Relaxed surfaces of Ta7LuCu6O22 (C2)

Miller indices refer to the conventional cell with roughly a = 6.5 Å, b = 10.5 Å, c = 13.5 Å, beta = 109.7°. A slab's termination, or an adsorbate's site, needn't be the most stable one. Unless it was free, the lattice is the bulk crystal's, which may come from another functional.

A (100) slab (24 Cu, 4 Lu, 88 O and 28 Ta atoms), relaxed in r2SCAN:
144
Lattice="10.5148 0 0 0 13.4335 0 0 0 27.3649" pbc="T T F"
O 10.487 3.084 7.899
O 7.314 9.941 7.934
O 7.014 2.769 8.018
O 0.179 9.731 8.002
O 8.584 5.147 8.317
Cu 10.346 5.727 8.312
O 5.548 11.981 8.262
Cu 7.374 12.45 8.279
O 1.646 5.2 8.467
O 5.652 5.173 8.511
O 9.188 12.131 8.568
O 3.543 3.157 8.687
O 3.566 10.139 8.693
O 1.335 12.123 8.723
Ta 8.737 3.262 8.83
Ta 8.995 9.989 8.913
Ta 1.557 3.387 9.052
Ta 5.466 3.443 9.063
Cu 1.849 6.886 9.136
Ta 5.638 10.22 9.088
Cu 5.335 0.119 9.153
Lu 7.124 6.596 9.172
O 5.623 8.265 9.222
Ta 1.725 10.205 9.162
O 1.372 1.344 9.33
O 9.097 1.295 9.352
O 8.755 8.142 9.38
Ta 0.026 13.303 9.399
O 1.781 8.467 10.067
O 5.363 1.621 10.233
O 10.288 3.647 10.269
O 7.391 3.668 10.258
Cu 4.461 7.324 10.313
O 7.359 10.486 10.295
Cu 7.774 0.46 10.401
Cu 9.934 7.142 10.372
O 10.287 10.443 10.351
Cu 2.664 0.566 10.467
O 5.094 4.107 10.892
O 5.075 10.748 10.918
O 2.045 3.785 10.951
O 2.068 10.962 10.966
O 6.921 6.172 11.274
O 0.157 12.993 11.264
O 3.47 6.274 11.477
O 0.413 6.175 11.589
O 6.645 13.087 11.696
O 3.811 13.167 11.706
Ta 5.225 1.06 12.104
Ta 0.224 4.337 12.099
Ta 6.926 4.393 12.093
Ta 3.574 4.459 12.095
Cu 6.858 7.793 12.127
Ta 6.942 11.127 12.146
O 8.829 4.351 12.24
Lu 1.919 7.703 12.159
Ta 0.24 11.095 12.202
Ta 3.604 11.139 12.24
O 8.837 11.236 12.249
Cu 0.211 1.12 12.257
O 3.854 2.415 12.582
O 6.63 2.462 12.579
O 0.461 9.306 12.719
O 3.404 9.282 12.653
O 6.901 9.402 13.019
O 2.05 4.706 13.245
O 0.205 2.661 13.272
O 5.121 4.792 13.254
O 5.145 11.442 13.313
O 2.009 11.651 13.288
Cu 4.6 8.287 13.581
Cu 2.608 1.575 13.668
Cu 7.866 1.622 13.697
Cu 9.857 8.343 13.784
O 5.462 0.536 14.093
O 7.267 4.979 14.077
O 10.403 5.188 14.052
O 10.379 11.838 14.11
O 7.308 11.925 14.12
O 1.644 7.228 14.345
O 5.718 7.324 14.646
O 8.661 7.349 14.712
O 1.373 0.735 14.786
O 9.112 0.782 14.783
Cu 5.468 2.077 15.108
O 3.58 5.395 15.116
Ta 8.862 5.492 15.125
O 3.571 12.28 15.125
Ta 1.684 5.504 15.219
Ta 5.498 5.536 15.163
Cu 1.601 8.838 15.238
Lu 7.177 8.927 15.206
Ta 10.483 2.137 15.261
Ta 1.669 12.238 15.272
Ta 8.831 12.171 15.27
Ta 5.482 12.294 15.266
O 1.388 3.543 15.669
O 9.068 3.464 15.659
O 5.67 10.455 15.776
O 8.727 10.357 15.888
O 5.415 3.637 16.101
O 1.664 10.458 16.091
O 7.325 5.669 16.399
O 10.332 5.883 16.447
O 7.303 12.845 16.414
O 10.352 12.523 16.472
Cu 7.922 2.631 16.898
Cu 2.517 2.737 16.964
O 5.03 6.187 17.014
Cu 4.677 9.489 16.993
O 0.106 1.576 17.132
O 2.101 6.145 17.07
Cu 9.719 9.306 17.052
O 2.133 12.962 17.107
O 5.031 12.984 17.096
O 7.039 8.163 17.298
O 3.84 1.902 18.013
O 6.63 1.854 18.034
Ta 5.284 3.328 17.966
O 3.498 8.489 17.985
O 0.366 8.366 18.143
Cu 0.077 3.079 18.211
Ta 6.982 6.425 18.203
Cu 7.106 9.744 18.229
Lu 1.867 10.034 18.193
Ta 0.381 6.411 18.276
Ta 0.209 13.188 18.302
Ta 6.815 13.244 18.312
Ta 3.737 6.642 18.452
Ta 3.479 13.368 18.535
O 6.592 4.507 18.642
O 8.8 0.04 18.678
O 8.823 6.492 18.671
O 3.931 4.499 18.797
O 6.904 11.431 18.898
O 0.395 11.458 18.854
O 3.326 11.484 19.048
Cu 2.116 4.181 19.086
O 0.291 4.65 19.103
Cu 5.089 10.904 19.053
O 1.757 0.428 19.347
O 2.057 6.689 19.431
O 5.436 6.9 19.362
O 5.229 0.113 19.466
